Relaxed structures: Ni6AlTe2

In Ni6AlTe2, every Te atom was replaced by S or Se. Each began in the structure of Ni6AlTe2, and the atoms and the lattice relaxed within its symmetry.

Ni6AlS2 (I4mm), relaxed in PBEsol (VASP):
{"group": "I4mm", "cell": {"a": 3.489, "c": 17.769}, "sites": [["Al", "2a", 0, 0, 0.4985], ["Ni", "2a", 0, 0, 0.7063], ["Ni", "2a", 0, 0, 0.9976], ["Ni", "4b", 0, 0.5, 0.0996], ["Ni", "4b", 0, 0.5, 0.3962], ["S", "2a", 0, 0, 0.1793], ["S", "2a", 0, 0, 0.8242]]}

Ni6AlSe2 (I4mm), relaxed in PBEsol (VASP) (doubtful: two programs disagree under PBEsol):
{"group": "I4mm", "cell": {"a": 3.553, "c": 18.283}, "sites": [["Al", "2a", 0, 0, 0.4992], ["Ni", "2a", 0, 0, 0.6997], ["Ni", "2a", 0, 0, 0.9983], ["Ni", "4b", 0, 0.5, 0.0947], ["Ni", "4b", 0, 0.5, 0.4025], ["Se", "2a", 0, 0, 0.1824], ["Se", "2a", 0, 0, 0.8233]]}

Ni6AlSe2 (I4mm), held on the lattice of Ni6AlTe2, relaxed in r2SCAN (VASP) (doubtful: two programs disagree under PBEsol):
{"group": "I4mm", "cell": {"a": 3.703, "c": 18.808}, "sites": [["Al", "2a", 0, 0, 0.4993], ["Ni", "2a", 0, 0, 0.7005], ["Ni", "2a", 0, 0, 0.9985], ["Ni", "4b", 0, 0.5, 0.0918], ["Ni", "4b", 0, 0.5, 0.4059], ["Se", "2a", 0, 0, 0.1752], ["Se", "2a", 0, 0, 0.8284]]}

Ni6AlSe2 (I4mm), held on the lattice of Ni6AlTe2, relaxed in PBEsol (VASP) (doubtful: two programs disagree under PBEsol):
{"group": "I4mm", "cell": {"a": 3.68, "c": 18.665}, "sites": [["Al", "2a", 0, 0, 0.4994], ["Ni", "2a", 0, 0, 0.6998], ["Ni", "2a", 0, 0, 0.9985], ["Ni", "4b", 0, 0.5, 0.0934], ["Ni", "4b", 0, 0.5, 0.4047], ["Se", "2a", 0, 0, 0.1768], ["Se", "2a", 0, 0, 0.8268]]}
